Relaxed point defects in ErSbO4 (P-1)

Each is one defect in a periodic cell, named by the atoms that it adds and removes. Nearby atoms may have rearranged, and its site needn't be the most stable one. Unless it was free, the lattice is the bulk crystal's, which may come from another functional.

O in place of one Sb atom (Er16O65Sb15, charge +3, atomic moments summing to 1.7 μB), loosely relaxed in r2SCAN:
96
Lattice="-10.6042 -0.0016 -0.0187 -5.0809 -6.3064 7.4447 -4.9877 8.564 7.4435" pbc="T T T"
O -2.054 -0.25 1.172
O -7.343 -0.282 1.253
O -5.257 1.238 2.485
O -10.571 1.264 2.484
O -5.382 -1.873 2.654
Er -9.118 -0.371 2.792
Er -3.727 -0.333 2.826
O -10.717 -1.941 2.92
O -7.806 1.742 2.908
O -2.501 1.726 2.889
O -13.092 -0.561 4.573
O -7.809 -0.61 4.565
O -4.943 3.147 4.575
O -10.224 3.241 4.618
Er -6.507 1.542 4.699
Er -11.832 1.567 4.697
Er -6.259 -2.144 4.833
Er -11.628 5.238 4.84
Er -11.576 -2.122 4.912
Er -6.201 5.21 4.896
O -10.352 -0.07 4.998
O -5.054 -0.132 4.953
O -12.887 -3.818 5.138
O -12.904 3.577 5.057
O -7.624 3.624 5.114
O -7.587 -3.889 5.177
Sb -14.443 -4.167 6.225
Sb -9.188 -4.181 6.22
O -9.738 -2.304 6.2
O -4.441 -2.284 6.203
Sb -14.22 -0.465 6.238
Sb -8.904 -0.486 6.246
O -13.615 1.404 6.153
O -8.254 1.37 6.187
Sb -9.09 3.129 6.246
Sb -14.418 3.222 6.22
O -4.338 5.135 6.154
Sb -14.21 6.998 6.218
O -9.897 5.135 6.438
O -5.532 -4.957 6.932
O -7.18 -1.252 6.939
O -12.461 6.204 6.921
O -10.794 -5.088 6.987
O -12.51 -1.252 6.95
O -10.828 2.49 6.969
O -5.538 2.485 6.957
O -6.91 6.004 6.97
O -9.741 5.846 7.569
O -8.241 -4.028 7.94
O -15.171 -0.174 7.946
O -13.514 -3.947 7.967
O -9.847 -0.203 7.951
O -13.504 3.47 7.957
O -8.207 3.498 7.955
O -15.044 7.244 7.98
Sb -6.471 -4.69 8.646
Sb -11.789 -4.708 8.672
O -16.284 -2.851 8.712
O -10.968 -2.879 8.692
Sb -11.555 -0.986 8.666
Sb -6.289 -0.96 8.68
O -12.388 0.832 8.66
O -7.094 0.876 8.741
Sb -11.788 2.68 8.677
Sb -6.471 2.745 8.671
O -16.271 4.594 8.701
Sb -11.715 6.408 8.711
Sb -6.168 6.531 8.743
O -11.129 4.53 8.916
O -13.073 -1.314 9.835
O -7.786 -1.337 9.845
O -7.735 6.185 9.82
O -15.636 2.379 9.917
O -10.307 2.358 9.926
Er -9.079 4.497 9.904
Er -14.425 -2.994 10.019
Er -9.133 -3.021 10.015
Er -14.204 0.703 9.984
Er -14.424 4.376 10.008
O -13.107 6.104 9.957
Er -8.849 0.701 10.189
O -15.781 -0.825 10.33
O -10.464 -0.849 10.334
O -12.89 2.791 10.344
O -7.562 2.938 10.341
O -13.034 0.508 12.026
O -18.129 0.579 11.999
Er -11.416 2.774 12.028
O -15.271 4.287 12.012
O -9.904 4.37 11.953
Er -16.922 2.778 12.128
O -15.189 1.108 12.313
O -10.161 1.008 12.432
O -13.939 1.053 12.996
O -13.352 2.473 13.224
O -18.663 2.551 13.566

O in place of one Sb atom (Er16O65Sb15, charge -1, atomic moments summing to 1.8 μB), loosely relaxed in r2SCAN:
96
Lattice="-10.6042 -0.0016 -0.0187 -5.0809 -6.3064 7.4447 -4.9877 8.564 7.4435" pbc="T T T"
O -7.298 -0.261 1.289
O -2.019 -0.28 1.268
O -10.483 1.204 2.389
O -5.174 1.214 2.439
Er -9.087 -0.453 2.744
Er -3.773 -0.452 2.75
O -5.409 -2.028 2.843
O -10.702 -1.992 2.879
O -2.461 1.692 2.909
O -7.75 1.777 2.94
O -10.575 3.226 4.347
O -13.141 -0.661 4.549
O -7.81 -0.685 4.506
O -5.138 3.186 4.599
Er -11.812 1.548 4.764
Er -6.611 1.484 4.836
Er -11.57 5.169 4.839
Er -11.539 -2.155 4.894
Er -6.247 -2.176 4.884
O -13.124 3.613 4.92
Er -6.201 5.343 4.857
O -10.354 -0.121 4.95
O -5.098 -0.141 4.984
O -12.851 -3.85 5.148
O -7.606 -3.834 5.076
O -7.84 3.751 5.051
O -9.514 5.074 5.923
O -8.799 3.812 6.04
O -13.695 1.395 6.095
Sb -14.411 -4.23 6.215
Sb -9.116 -4.176 6.242
O -9.703 -2.289 6.196
O -4.403 -2.337 6.195
Sb -14.231 -0.493 6.213
Sb -8.875 -0.42 6.227
Sb -14.501 3.224 6.207
O -4.429 5.144 6.199
Sb -14.174 6.952 6.196
Sb -8.804 7.018 6.198
O -8.148 1.314 6.25
O -11.145 2.305 6.798
O -5.535 -4.961 6.94
O -7.161 -1.306 6.932
O -12.482 -1.221 6.936
O -12.439 6.187 6.9
O -7.116 6.214 6.912
O -10.805 -4.977 6.983
O -5.552 2.449 6.973
O -15.148 -0.223 7.928
O -9.873 -0.191 7.935
O -13.547 3.491 7.924
O -9.769 7.136 7.897
O -15.095 7.233 7.918
O -13.486 -3.964 7.963
O -8.185 -3.95 7.972
O -8.078 3.589 8.113
Sb -11.781 2.732 8.592
O -10.937 4.558 8.572
Sb -11.518 6.46 8.634
Sb -11.748 -4.69 8.699
Sb -6.458 -4.713 8.671
O -16.255 -2.874 8.71
Sb -11.548 -0.966 8.673
Sb -6.273 -0.983 8.659
O -12.403 0.85 8.726
Sb -6.459 2.739 8.7
O -16.177 4.576 8.696
Sb -6.191 6.455 8.673
O -10.935 -2.855 8.759
O -7.029 0.852 8.783
O -13.042 6.075 9.742
O -13.073 -1.354 9.814
O -7.809 -1.362 9.765
O -10.305 2.372 9.84
O -7.713 6.091 9.807
O -15.59 2.375 9.932
Er -9.093 4.412 9.917
Er -14.437 -3.035 10.039
Er -14.387 4.423 10.009
Er -9.089 -3.048 10.139
Er -8.823 0.722 10.136
Er -14.161 0.684 10.158
O -15.78 -0.817 10.304
O -10.448 -0.804 10.336
O -12.824 2.906 10.296
O -7.553 2.843 10.426
O -12.837 0.585 11.946
O -18.196 0.462 11.961
O -15.221 4.239 12.027
O -9.885 4.234 11.991
Er -11.534 2.725 12.088
Er -16.833 2.679 12.157
O -10.13 1.042 12.435
O -15.422 0.95 12.47
O -18.601 2.499 13.598
O -13.286 2.556 13.594

O in place of one Sb atom (Er16O65Sb15, charge -3), loosely relaxed in r2SCAN:
96
Lattice="-10.6042 -0.0016 -0.0187 -5.0809 -6.3064 7.4447 -4.9877 8.564 7.4435" pbc="T T T"
O -2.045 -0.263 1.306
O -7.452 -0.246 1.307
O -10.574 1.231 2.458
O -5.306 1.261 2.508
Er -3.89 -0.504 2.653
Er -9.142 -0.444 2.732
O -10.741 -1.968 2.842
O -7.838 1.763 2.914
O -2.515 1.79 2.906
O -5.39 -2.155 3.06
O -13.185 -0.661 4.516
O -10.193 3.054 4.524
O -7.861 -0.66 4.553
O -4.846 3.043 4.561
Er -11.824 1.571 4.687
Er -6.522 1.584 4.7
Er -11.609 -2.163 4.829
Er -6.318 -2.228 4.951
O -10.411 -0.116 4.978
O -5.147 -0.132 5.031
Er -11.392 5.269 4.99
Er -6.356 5.401 4.973
O -12.961 -3.826 5.074
O -12.794 3.597 5.128
O -7.549 3.578 5.09
O -7.629 -3.944 5.179
O -13.603 1.368 6.122
O -4.301 5.116 6.116
Sb -14.474 -4.255 6.207
Sb -9.238 -4.212 6.2
O -4.454 -2.351 6.206
O -9.75 -2.309 6.157
Sb -14.245 -0.499 6.196
Sb -8.936 -0.46 6.222
O -8.296 1.393 6.152
Sb -14.374 3.219 6.187
Sb -9.098 3.268 6.226
Sb -14.106 6.94 6.233
O -9.74 5.038 6.258
O -10.957 -4.923 6.915
O -12.501 -1.238 6.914
O -10.791 2.382 6.942
O -6.838 6.249 6.852
O -5.571 -5.013 6.993
O -7.229 -1.239 6.973
O -5.488 2.463 6.955
O -12.385 6.222 6.964
O -8.3 -4.051 7.945
O -13.565 -3.961 7.948
O -15.182 -0.228 7.911
O -9.862 -0.234 7.933
O -13.465 3.475 7.921
O -8.143 3.45 7.976
O -15.002 7.212 7.964
O -9.928 7.471 8.284
Sb -11.713 2.73 8.635
Sb -6.217 6.461 8.595
Sb -11.839 -4.73 8.674
Sb -6.525 -4.72 8.685
O -16.335 -2.874 8.686
O -11.021 -2.882 8.676
Sb -11.578 -0.964 8.671
Sb -6.276 -0.956 8.703
O -12.375 0.867 8.655
Sb -6.422 2.736 8.676
O -16.203 4.547 8.727
O -10.93 4.561 8.728
Sb -11.465 6.497 8.727
O -7.071 0.867 8.766
O -13.14 -1.375 9.712
O -7.823 -1.351 9.786
O -13.008 6.095 9.838
O -7.714 6.053 9.772
O -10.247 2.321 9.867
O -15.56 2.354 9.885
Er -14.477 -3.023 9.982
Er -9.195 -3.008 9.992
Er -14.379 4.427 9.965
Er -9.099 4.424 10.024
Er -14.068 0.686 10.202
O -15.761 -0.877 10.335
O -10.443 -0.926 10.316
Er -8.839 0.667 10.269
O -12.791 2.966 10.282
O -7.514 2.882 10.37
O -12.539 0.642 11.595
O -18.036 0.539 12.004
O -9.953 4.143 12.037
O -15.309 4.318 11.952
Er -11.612 2.511 12.112
Er -16.88 2.707 12.124
O -15.256 1.119 12.211
O -9.962 1.029 12.374
O -13.614 2.454 13.251
O -14.457 1.3 13.416
O -18.589 2.521 13.61

O in place of one Sb atom (Er16O65Sb15, charge -5), loosely relaxed in r2SCAN:
96
Lattice="-10.6042 -0.0016 -0.0187 -5.0809 -6.3064 7.4447 -4.9877 8.564 7.4435" pbc="T T T"
O -7.331 -0.314 1.2
O -2.012 -0.233 1.353
O -10.479 1.182 2.427
O -5.226 1.234 2.439
Er -9.082 -0.489 2.733
Er -3.807 -0.435 2.762
O -10.745 -1.994 2.908
O -5.441 -1.988 2.893
O -7.859 1.423 2.9
O -2.485 1.779 2.98
O -7.065 3.6 3.661
O -10.546 3.311 4.261
O -7.91 -0.849 4.542
O -13.211 -0.723 4.546
O -4.867 3.08 4.655
Er -6.625 1.627 4.789
Er -6.264 -2.185 4.918
Er -11.557 -2.128 4.932
Er -11.684 1.728 4.902
Er -6.291 5.223 4.931
O -10.393 -0.131 5.014
O -5.134 -0.126 4.977
O -7.742 3.563 4.994
Er -11.386 5.169 4.957
O -7.6 -3.868 5.116
O -12.883 -3.827 5.17
O -12.944 3.677 5.173
O -13.651 1.379 6.149
Sb -14.447 -4.235 6.231
O -9.73 -2.342 6.245
O -4.428 -2.336 6.228
Sb -14.265 -0.472 6.213
O -8.126 1.239 6.241
O -4.44 5.125 6.237
O -9.663 5.245 6.213
Sb -14.174 6.916 6.208
Sb -8.892 6.946 6.219
Sb -9.125 -4.224 6.254
Sb -8.897 -0.461 6.261
Sb -14.422 3.218 6.279
O -12.499 -1.188 6.908
O -11.086 2.358 6.899
O -12.442 6.173 6.933
O -7.085 6.32 6.93
O -10.841 -4.972 6.982
O -5.56 -4.931 7.007
O -7.188 -1.36 6.981
O -5.532 2.496 6.996
O -15.275 -0.133 7.851
O -15.095 7.24 7.938
O -13.509 -3.99 7.965
O -8.215 -3.98 8.005
O -9.924 -0.252 7.96
O -13.563 3.482 8.024
O -9.801 7.318 7.981
O -8.076 3.643 8.09
Sb -11.752 2.707 8.601
Sb -11.488 6.449 8.642
Sb -11.806 -4.751 8.688
Sb -6.293 -0.964 8.706
Sb -11.654 -0.946 8.695
Sb -6.533 2.76 8.673
O -16.198 4.617 8.722
O -10.966 4.559 8.73
Sb -6.219 6.482 8.684
Sb -6.452 -4.656 8.772
O -11.067 -2.868 8.755
O -16.223 -2.836 8.778
O -12.428 0.876 8.823
O -7.112 0.862 8.782
O -13.385 -1.237 9.511
O -7.886 -1.377 9.743
O -13.053 6.064 9.724
O -7.764 6.111 9.792
O -10.315 2.349 9.911
O -15.65 2.432 9.903
Er -9.066 4.361 9.885
Er -14.406 4.423 10.008
Er -9.192 -3.031 10.08
Er -14.285 -3.098 10.19
Er -8.849 0.695 10.209
Er -14.213 0.754 10.203
O -10.534 -0.792 10.35
O -15.897 -0.622 10.326
O -12.836 2.91 10.342
O -7.597 2.797 10.478
O -18.181 0.435 12.002
O -12.849 0.521 11.955
O -9.91 4.218 12.016
O -15.232 4.254 12.035
Er -16.87 2.686 12.145
Er -11.558 2.661 12.106
O -10.115 1.025 12.438
O -15.381 1.151 12.374
O -18.637 2.495 13.599
O -13.307 2.512 13.611

O in place of one Sb atom (Er16O65Sb15, charge +2, atomic moments summing to 0.9 μB), loosely relaxed in r2SCAN:
96
Lattice="-10.6042 -0.0016 -0.0187 -5.0809 -6.3064 7.4447 -4.9877 8.564 7.4435" pbc="T T T"
O -7.33 -0.29 1.25
O -2.037 -0.226 1.237
O -5.25 1.231 2.478
O -10.565 1.282 2.492
O -5.375 -1.877 2.659
O -10.754 -1.932 2.846
Er -9.149 -0.398 2.757
Er -3.699 -0.341 2.809
O -7.804 1.733 2.904
O -2.506 1.758 2.903
O -13.101 -0.56 4.57
O -7.831 -0.627 4.552
O -4.94 3.134 4.596
O -10.231 3.245 4.63
Er -6.51 1.544 4.697
Er -11.837 1.574 4.7
Er -11.578 -2.12 4.842
Er -6.263 -2.141 4.831
Er -11.601 5.236 4.861
O -10.368 -0.075 4.989
O -5.067 -0.133 4.967
Er -6.25 5.269 5.043
O -12.885 -3.811 5.131
O -12.892 3.586 5.081
O -7.639 3.615 5.102
O -7.59 -3.879 5.168
Sb -14.439 -4.168 6.219
Sb -9.188 -4.179 6.217
O -9.755 -2.308 6.181
O -4.441 -2.285 6.201
Sb -14.219 -0.467 6.239
Sb -8.919 -0.494 6.237
O -13.615 1.403 6.156
O -8.261 1.36 6.178
Sb -14.418 3.225 6.226
O -4.31 5.141 6.178
Sb -14.184 7.003 6.216
Sb -9.087 3.127 6.259
O -9.889 5.12 6.454
O -5.53 -4.949 6.937
O -7.19 -1.251 6.938
O -12.504 -1.248 6.943
O -6.9 6.129 6.897
O -12.424 6.205 6.918
O -10.795 -5.091 6.982
O -10.822 2.466 6.977
O -5.538 2.489 6.972
O -9.668 5.876 7.562
O -8.245 -4.019 7.937
O -15.187 -0.17 7.94
O -13.514 -3.956 7.965
O -9.85 -0.216 7.953
O -13.504 3.463 7.965
O -8.209 3.476 7.971
O -15.014 7.255 7.963
Sb -6.21 6.484 8.613
Sb -11.787 -4.714 8.67
Sb -6.477 -4.686 8.658
O -10.973 -2.883 8.691
O -16.288 -2.845 8.711
Sb -11.563 -0.99 8.679
Sb -6.304 -0.958 8.685
O -12.391 0.833 8.661
Sb -11.785 2.679 8.684
Sb -6.465 2.742 8.695
Sb -11.696 6.401 8.711
O -7.106 0.875 8.751
O -16.252 4.549 8.792
O -11.11 4.526 8.894
O -13.115 -1.326 9.792
O -7.809 -1.341 9.836
O -7.74 6.175 9.799
O -10.312 2.355 9.933
Er -9.072 4.497 9.906
O -13.1 6.096 9.942
Er -14.431 -3.005 10.031
Er -9.156 -3.011 10.038
Er -14.21 0.7 9.972
O -15.643 2.344 9.95
Er -14.426 4.381 10.014
Er -8.87 0.686 10.221
O -15.794 -0.826 10.333
O -12.886 2.789 10.347
O -10.508 -0.845 10.363
O -7.572 2.929 10.358
O -13.051 0.53 11.986
O -18.094 0.572 12.004
Er -11.411 2.758 12.037
O -15.274 4.289 12.009
O -9.907 4.367 11.956
Er -16.913 2.775 12.121
O -15.179 1.106 12.328
O -10.09 1.03 12.383
O -13.931 1.044 12.977
O -13.342 2.491 13.226
O -18.642 2.56 13.563

O in place of one Sb atom (Er16O65Sb15, charge -2, atomic moments summing to 0.9 μB), loosely relaxed in r2SCAN:
96
Lattice="-10.6042 -0.0016 -0.0187 -5.0809 -6.3064 7.4447 -4.9877 8.564 7.4435" pbc="T T T"
O -7.292 -0.258 1.289
O -2.018 -0.282 1.257
O -10.433 1.181 2.302
O -5.159 1.214 2.437
Er -9.086 -0.456 2.743
Er -3.754 -0.445 2.757
O -10.709 -1.988 2.883
O -5.407 -1.992 2.859
O -2.428 1.687 2.918
O -7.739 1.776 2.939
O -10.582 3.255 4.222
O -7.813 -0.68 4.514
O -13.15 -0.687 4.555
O -5.155 3.181 4.605
Er -6.619 1.484 4.843
Er -11.539 5.096 4.833
Er -11.542 -2.152 4.9
Er -6.245 -2.172 4.888
Er -11.739 1.648 4.851
O -13.166 3.622 4.894
Er -6.204 5.342 4.853
O -10.358 -0.119 4.953
O -5.105 -0.136 4.995
O -12.847 -3.86 5.135
O -7.603 -3.835 5.07
O -7.819 3.748 5.1
O -9.511 5.064 5.947
O -8.815 3.787 6.041
O -13.703 1.398 6.09
Sb -14.409 -4.237 6.207
Sb -9.111 -4.182 6.24
O -9.701 -2.296 6.193
O -4.395 -2.34 6.184
Sb -14.223 -0.49 6.212
Sb -8.889 -0.419 6.234
O -8.162 1.315 6.25
Sb -14.505 3.221 6.217
O -4.445 5.139 6.202
Sb -14.164 6.933 6.19
Sb -8.803 7.014 6.204
O -11.169 2.479 6.796
O -5.539 -4.963 6.924
O -7.166 -1.295 6.928
O -12.484 -1.228 6.947
O -12.437 6.176 6.915
O -7.113 6.213 6.912
O -10.799 -4.977 6.984
O -5.564 2.445 6.977
O -13.461 -3.965 7.937
O -15.145 -0.228 7.921
O -9.886 -0.192 7.938
O -13.591 3.485 7.944
O -9.767 7.135 7.902
O -15.091 7.22 7.912
O -8.185 -3.96 7.972
O -8.073 3.606 8.114
Sb -11.774 2.709 8.548
Sb -11.517 6.458 8.65
Sb -11.738 -4.686 8.703
Sb -6.45 -4.714 8.67
O -16.263 -2.865 8.664
Sb -11.559 -0.968 8.692
Sb -6.275 -0.976 8.658
Sb -6.47 2.741 8.704
O -16.18 4.578 8.706
O -10.96 4.572 8.661
Sb -6.189 6.455 8.672
O -10.926 -2.854 8.769
O -12.416 0.828 8.762
O -7.048 0.857 8.767
O -7.823 -1.364 9.741
O -10.311 2.36 9.848
O -13.052 6.089 9.755
O -7.717 6.091 9.801
O -13.065 -1.366 9.857
O -15.605 2.376 9.942
Er -9.098 4.401 9.91
Er -14.46 -3.044 10.008
Er -14.375 4.414 9.999
Er -8.826 0.72 10.145
Er -9.066 -3.061 10.165
Er -14.156 0.691 10.161
O -15.805 -0.754 10.286
O -10.44 -0.808 10.343
O -12.824 2.893 10.282
O -7.56 2.828 10.436
O -18.19 0.434 11.962
O -12.835 0.582 11.953
O -15.215 4.231 12.024
O -9.883 4.233 11.984
Er -16.827 2.664 12.15
Er -11.53 2.72 12.063
O -10.126 1.04 12.434
O -15.417 0.94 12.477
O -18.6 2.487 13.588
O -13.283 2.552 13.584

O in place of one Sb atom (Er16O65Sb15, charge -4, atomic moments summing to 0.8 μB), loosely relaxed in r2SCAN:
96
Lattice="-10.6042 -0.0016 -0.0187 -5.0809 -6.3064 7.4447 -4.9877 8.564 7.4435" pbc="T T T"
O -7.312 -0.288 1.249
O -2.012 -0.257 1.323
O -10.46 1.174 2.344
O -5.188 1.218 2.43
Er -9.073 -0.463 2.732
Er -3.782 -0.45 2.742
O -10.715 -1.98 2.888
O -5.415 -1.992 2.888
O -7.786 1.606 2.908
O -2.455 1.732 2.95
O -7.677 3.796 4.245
O -10.543 3.253 4.263
O -7.851 -0.75 4.527
O -13.198 -0.706 4.545
O -5.057 3.134 4.632
Er -6.629 1.516 4.838
Er -6.256 -2.189 4.901
Er -11.556 -2.139 4.899
Er -11.716 1.682 4.885
O -10.372 -0.129 4.977
O -5.138 -0.127 5
O -13.068 3.644 5.009
Er -11.392 5.112 4.955
Er -6.242 5.329 4.966
O -7.602 -3.856 5.093
O -12.874 -3.832 5.14
O -7.748 3.757 5.631
O -13.689 1.383 6.112
O -9.594 5.21 6.142
Sb -14.43 -4.245 6.206
Sb -9.122 -4.217 6.235
O -9.723 -2.328 6.218
O -4.418 -2.343 6.206
Sb -14.25 -0.488 6.216
O -8.144 1.259 6.249
Sb -14.47 3.213 6.242
O -4.42 5.131 6.243
Sb -14.142 6.921 6.205
Sb -8.884 6.952 6.201
Sb -8.9 -0.456 6.25
O -11.149 2.424 6.846
O -12.479 -1.197 6.905
O -12.42 6.172 6.936
O -7.069 6.35 6.919
O -10.834 -4.961 6.967
O -5.554 -4.952 6.961
O -7.186 -1.338 6.955
O -5.542 2.447 6.993
O -13.486 -3.989 7.937
O -15.228 -0.185 7.883
O -9.914 -0.225 7.949
O -15.075 7.233 7.925
O -8.214 -3.981 7.983
O -13.574 3.483 7.975
O -9.797 7.282 7.958
O -8.066 3.636 8.118
Sb -11.766 2.706 8.582
Sb -11.768 -4.725 8.684
Sb -6.467 -4.693 8.711
O -16.275 -2.857 8.717
Sb -11.614 -0.955 8.688
Sb -6.303 -0.969 8.69
Sb -6.52 2.753 8.691
O -16.181 4.604 8.707
O -10.969 4.561 8.723
Sb -11.487 6.453 8.656
Sb -6.197 6.471 8.673
O -11.012 -2.868 8.802
O -12.432 0.855 8.791
O -7.092 0.854 8.784
O -13.274 -1.32 9.582
O -7.892 -1.372 9.719
O -13.042 6.082 9.752
O -7.728 6.098 9.802
O -10.318 2.335 9.881
O -15.631 2.408 9.904
Er -9.064 4.359 9.883
Er -14.389 4.419 9.988
Er -14.424 -3.092 10.066
Er -9.125 -3.056 10.138
Er -14.203 0.71 10.19
Er -8.847 0.692 10.207
O -15.865 -0.718 10.315
O -12.834 2.904 10.313
O -10.539 -0.822 10.365
O -7.592 2.777 10.484
O -12.836 0.562 11.945
O -18.168 0.399 11.996
O -9.902 4.213 11.999
O -15.227 4.258 12.014
Er -16.846 2.68 12.135
Er -11.556 2.672 12.09
O -10.09 1.036 12.431
O -15.391 1.106 12.367
O -18.605 2.49 13.592
O -13.314 2.521 13.593

Er in place of one O atom (Er17O63Sb16, charge +1), loosely relaxed in r2SCAN:
96
Lattice="-10.6042 -0.0016 -0.0187 -5.0809 -6.3064 7.4447 -4.9877 8.564 7.4435" pbc="T T T"
O -7.298 -0.326 1.299
O -2.028 -0.286 1.344
O -10.518 1.306 2.442
O -5.308 1.321 2.361
Er -3.87 -0.412 2.618
Er -9.065 -0.435 2.725
O -2.473 1.792 2.843
O -10.701 -1.982 2.863
O -5.375 -2.03 2.876
O -7.938 1.621 3.01
Er -9.286 3.206 3.117
O -13.105 -0.513 4.422
O -7.825 -0.625 4.553
Er -11.886 1.519 4.648
O -4.992 3.164 4.591
Er -6.602 1.594 4.657
Er -11.59 -2.183 4.815
Er -6.297 -2.175 4.826
O -5.111 0.048 4.753
O -10.398 3.132 4.793
Er -11.542 5.242 4.934
Er -6.233 5.242 4.934
O -12.886 -3.898 5.032
O -10.388 -0.073 4.989
O -12.957 3.6 5.048
O -7.794 3.622 4.968
O -7.573 -3.864 5.073
O -4.345 -2.112 5.939
Sb -14.302 -0.283 5.96
Sb -14.493 -4.524 6.138
O -9.701 -2.299 6.109
Sb -9.096 -4.21 6.192
Sb -8.907 -0.472 6.207
O -8.29 1.415 6.175
O -13.569 1.453 6.175
Sb -14.431 3.246 6.226
Sb -14.162 6.857 6.221
Sb -8.877 6.936 6.235
O -9.695 5.1 6.268
O -4.451 5.09 6.288
Sb -9.142 3.203 6.364
O -5.767 -5.251 6.874
O -10.717 -5.069 6.874
O -12.512 -1.164 6.888
O -7.129 -1.201 6.905
O -7.136 6.185 6.939
O -5.501 2.429 6.98
O -12.446 6.097 6.953
O -10.804 2.39 7.068
Er -13.97 -2.463 7.809
O -8.16 -3.914 7.921
O -15.076 -0.338 7.854
O -9.769 -0.107 7.942
O -15.07 7.194 7.943
O -13.477 3.459 7.96
O -8.123 3.495 7.995
O -9.793 7.213 7.952
Sb -11.837 -4.687 8.511
Sb -6.467 -4.737 8.612
O -16.072 -2.862 8.59
O -10.812 -2.706 8.567
Sb -6.259 -0.987 8.669
Sb -11.428 -0.885 8.664
O -7.01 0.843 8.746
Sb -11.756 2.719 8.728
Sb -6.409 2.712 8.709
O -16.238 4.549 8.729
O -10.922 4.539 8.741
Sb -11.512 6.435 8.677
Sb -6.207 6.465 8.679
O -12.385 0.828 8.777
O -13.106 -1.512 9.614
O -7.787 -1.392 9.736
O -7.725 6.083 9.81
O -15.556 2.337 9.93
O -10.282 2.327 9.945
O -12.994 6.066 9.865
Er -9.154 -3.028 10.008
Er -14.368 4.434 9.98
Er -9.054 4.41 10.025
Er -14.156 0.682 10.209
Er -8.804 0.698 10.203
O -15.739 -0.913 10.324
O -10.477 -0.807 10.379
O -12.868 2.832 10.365
O -7.521 2.812 10.368
O -18.224 0.328 11.969
O -12.895 0.411 11.973
O -9.958 4.157 11.982
O -15.198 4.284 11.957
Er -16.744 2.715 12.12
Er -11.574 2.61 12.168
O -15.422 0.954 12.418
O -10.116 0.971 12.474
O -18.495 2.341 13.541
O -13.332 2.477 13.553

Er in place of one O atom (Er17O63Sb16, charge +3), loosely relaxed in r2SCAN:
96
Lattice="-10.6042 -0.0016 -0.0187 -5.0809 -6.3064 7.4447 -4.9877 8.564 7.4435" pbc="T T T"
O -7.365 -0.256 1.209
O -2.064 -0.273 1.168
O -5.252 1.214 2.19
O -10.624 1.222 2.41
Er -3.754 -0.463 2.602
O -7.91 1.755 2.637
Er -9.123 -0.368 2.757
O -2.574 1.735 2.819
O -10.725 -1.903 2.868
O -5.402 -1.916 2.887
Er -6.344 1.519 3.97
O -13.219 -0.619 4.496
O -7.702 -0.236 4.579
Er -11.91 1.557 4.594
O -10.143 3.009 4.566
O -4.87 3.059 4.575
Er -11.605 -2.162 4.836
Er -6.395 -2.095 4.829
O -10.493 -0.094 4.884
O -12.963 -3.816 5.033
O -7.651 -3.807 5.006
Er -6.228 5.188 4.987
Er -11.52 5.297 4.954
O -5.163 0.047 5.118
O -12.814 3.585 5.105
O -7.448 2.911 5.373
Sb -14.513 -4.185 6.112
O -4.503 -2.272 6.087
O -9.705 -2.202 6.133
O -9.537 5.056 6.098
Sb -9.14 -4.14 6.164
Sb -14.204 -0.506 6.205
O -13.592 1.376 6.17
Sb -14.334 3.224 6.229
O -4.364 5.096 6.199
Sb -14.168 6.967 6.216
Sb -8.826 6.975 6.247
Sb -9.18 -0.271 6.309
Sb -9.161 3.159 6.271
Er -6.583 0.894 6.597
O -10.874 -4.966 6.804
O -5.605 -4.965 6.886
O -12.535 -1.235 6.964
O -7.137 -1.195 7.012
O -10.826 2.389 6.993
O -7.117 6.149 6.958
O -12.453 6.189 6.959
O -5.375 2.558 7.217
O -13.603 -3.865 7.816
O -15.343 -0.134 7.826
O -8.235 -3.881 7.895
O -15.083 7.23 7.929
O -9.79 7.189 7.937
O -8.162 3.369 7.984
O -13.447 3.509 7.974
O -10.012 -0.255 8.108
Sb -11.895 -4.692 8.41
Sb -6.532 -4.723 8.595
O -16.32 -2.903 8.679
O -11.085 -2.884 8.701
O -7.036 0.914 8.737
Sb -11.777 2.707 8.711
O -10.961 4.577 8.714
Sb -11.527 6.489 8.681
Sb -6.182 6.496 8.676
Sb -6.289 -1.057 8.792
Sb -11.689 -0.986 8.764
O -12.47 0.854 8.794
O -16.185 4.622 8.796
Sb -6.417 2.865 8.903
O -7.727 6.095 9.766
Er -14.531 -3.053 9.948
Er -9.165 -2.972 9.901
O -13.192 -1.373 9.891
O -7.847 -1.312 9.851
O -10.306 2.357 9.931
O -12.98 6.193 9.944
Er -9.123 4.455 10.008
O -15.601 2.397 10.093
Er -14.304 4.483 10.061
Er -14.16 0.725 10.305
Er -8.942 0.67 10.276
O -10.536 -0.96 10.432
O -15.771 -0.899 10.359
O -12.857 2.863 10.387
O -7.593 2.901 10.446
O -18.15 0.505 11.998
O -12.824 0.472 12.031
O -10.01 4.261 11.955
O -15.278 4.357 11.986
Er -16.835 2.707 12.196
Er -11.551 2.672 12.164
O -10.126 0.943 12.422
O -15.393 0.985 12.465
O -18.665 2.543 13.576
O -13.347 2.56 13.577
